Relaxed structures: TaB2 on AlP(001)

The contact is strained to fit the semiconductor's face, in one or more orientations, and the learned potential PET-MAD chose the terminations. DFT then relaxed each cell, with the semiconductor's middle held.

A periodic cell with two interfaces (Al40B72P45Ta45), relaxed in r2SCAN:
202
Lattice="3.8692 3.8692 0 -11.6077 7.7385 0 4.5248 -0.6438 38.5418" pbc="T T T"
P 0 1.935 0.684
P -7.738 5.804 0.684
P -3.869 5.804 0.684
P 0 5.804 0.684
P -7.738 9.673 0.684
Al -1.935 1.935 2.052
Al 1.935 1.935 2.052
Al -5.804 5.804 2.052
Al -1.935 5.804 2.052
Al -5.804 9.673 2.052
P -1.935 3.869 3.42
P 1.935 3.869 3.42
P -9.673 7.738 3.42
P -5.804 7.738 3.42
P -1.935 7.738 3.42
Al -3.869 3.869 4.788
Al 0 3.869 4.788
Al 3.869 3.869 4.788
Al -7.738 7.738 4.788
Al -3.869 7.738 4.788
P 0.001 1.936 6.148
P -7.708 5.801 6.176
P -3.902 5.809 6.175
P -0.011 5.811 6.16
P -7.728 9.667 6.16
Al -1.933 1.948 7.516
Al 1.934 1.929 7.518
Al -1.962 5.84 7.522
Al -5.779 9.644 7.525
Al -5.805 5.806 7.624
P -1.936 3.903 8.865
P 1.938 3.874 8.872
P -9.676 7.714 8.87
P -1.97 7.704 8.989
P -5.771 7.778 8.989
Al -0.01 3.898 10.226
Al 3.879 3.865 10.24
Al -3.837 3.778 10.255
Al -7.773 7.844 10.255
Al -3.871 7.743 10.472
P -0.004 1.956 11.537
P 3.369 2.006 11.628
P -4.049 5.663 11.622
P 0.497 5.747 11.629
P -7.562 5.959 11.625
Ta 1.544 2.316 13.44
Ta -3.675 3.694 13.422
Ta 2.326 5.425 13.44
Ta -7.938 7.923 13.424
Ta 4.512 3.224 13.486
Ta -0.644 4.513 13.479
Ta -5.804 5.808 13.453
Ta -2.805 6.65 13.519
Ta -4.932 8.828 13.518
B 1.953 0.656 15.003
B 0.227 1.085 15.003
B 3.247 1.945 15.019
B -0.225 2.789 15.005
B -1.954 3.218 15.002
B 2.8 3.668 14.982
B 1.069 4.075 14.979
B -2.368 4.936 15.004
B -4.068 5.389 15.047
B 0.621 5.796 15.016
B -7.537 6.225 15.046
B -1.066 6.248 15.003
B -4.519 7.091 15.023
B -6.245 7.513 15.015
B -1.492 7.968 15.014
B -3.219 8.392 15.021
B -6.673 9.233 15.002
B -5.369 10.546 15.008
Ta 1.515 2.373 16.66
Ta 4.525 3.24 16.666
Ta -3.652 3.657 16.674
Ta -0.658 4.505 16.668
Ta 2.354 5.366 16.654
Ta -5.799 5.805 16.678
Ta -2.786 6.671 16.675
Ta -7.957 7.959 16.674
Ta -4.952 8.815 16.671
B 1.928 0.649 18.311
B 0.216 1.083 18.309
B 3.228 1.943 18.312
B -0.217 2.795 18.309
B -1.932 3.227 18.315
B 2.792 3.66 18.311
B 1.077 4.09 18.311
B -2.366 4.943 18.315
B -4.079 5.381 18.32
B 0.641 5.801 18.313
B -7.526 6.234 18.316
B -1.071 6.236 18.311
B -4.512 7.096 18.323
B -6.228 7.533 18.317
B -1.507 7.953 18.318
B -3.224 8.389 18.319
B -6.667 9.246 18.308
B -5.373 10.537 18.318
Ta 1.509 2.372 19.962
Ta 4.512 3.23 19.968
Ta -0.65 4.516 19.968
Ta 2.361 5.379 19.973
Ta -5.803 5.807 19.964
Ta -2.787 6.67 19.974
Ta 0.215 7.525 19.967
Ta -7.95 7.959 19.96
Ta -4.943 8.819 19.98
B 1.934 0.651 21.614
B 3.227 1.942 21.617
B -0.218 2.797 21.617
B -1.935 3.232 21.622
B 2.791 3.656 21.617
B 1.073 4.093 21.625
B -2.367 4.947 21.624
B 4.088 4.954 21.616
B -4.08 5.381 21.626
B 0.64 5.804 21.624
B -1.072 6.242 21.626
B -4.514 7.091 21.625
B -6.232 7.528 21.616
B -1.503 7.957 21.626
B -3.219 8.392 21.624
B -6.667 9.245 21.617
B -3.653 10.104 21.627
B -5.368 10.544 21.617
Ta 1.513 2.379 23.258
Ta 4.515 3.228 23.256
Ta -0.657 4.509 23.265
Ta 2.365 5.383 23.259
Ta -5.79 5.819 23.271
Ta -2.786 6.678 23.272
Ta 0.205 7.518 23.274
Ta -7.957 7.95 23.26
Ta -4.945 8.817 23.257
B 1.931 0.645 24.907
B 3.231 1.946 24.909
B -0.223 2.797 24.926
B -1.941 3.212 24.93
B 2.808 3.673 24.918
B 1.087 4.1 24.93
B -2.371 4.937 24.926
B 4.098 4.966 24.884
B -4.077 5.392 24.93
B 0.638 5.786 24.915
B -4.506 7.117 24.927
B -6.225 7.533 24.925
B -1.493 7.963 24.949
B -3.219 8.41 24.911
B -6.674 9.233 24.886
B -3.666 10.097 24.933
B -5.384 10.526 24.918
B -1.086 6.232 24.952
Ta 3.666 0.236 26.413
Ta 1.494 2.36 26.413
Ta -0.647 4.523 26.449
Ta -5.803 5.807 26.444
Ta 4.518 3.228 26.475
Ta 2.406 5.362 26.509
Ta -2.846 6.71 26.491
Ta 0.265 7.489 26.49
Ta -4.978 8.83 26.512
P 4.668 1.472 28.305
P 4.375 4.979 28.306
P 0.593 5.661 28.298
P -3.152 8.533 28.3
P -3.195 5.158 28.388
Al 2.587 1.29 29.459
Al -1.252 5.146 29.692
Al 2.491 5.189 29.669
Al -5.053 9 29.667
Al -1.288 9.041 29.675
P 2.558 3.192 30.941
P 6.49 3.259 30.941
P -5.176 7.092 31.044
P -1.277 7.098 31.039
P -1.25 3.224 31.051
Al 4.525 3.225 32.323
Al 0.685 3.214 32.391
Al -7.111 7.105 32.388
Al -3.221 7.092 32.39
Al 0.663 7.098 32.393
P 4.525 1.291 33.754
P -3.214 5.16 33.754
P 0.656 5.16 33.754
P 4.525 5.16 33.754
P -3.214 9.029 33.754
Al 2.59 1.291 35.122
Al -1.279 5.16 35.122
Al 2.59 5.16 35.122
Al -5.148 9.029 35.122
Al -1.279 9.029 35.122
P -1.279 3.225 36.49
P 2.59 3.225 36.49
P 6.459 3.225 36.49
P -5.148 7.095 36.49
P -1.279 7.095 36.49
Al 0.656 3.225 37.858
Al 4.525 3.225 37.858
Al -7.083 7.095 37.858
Al -3.214 7.095 37.858
Al 0.656 7.095 37.858
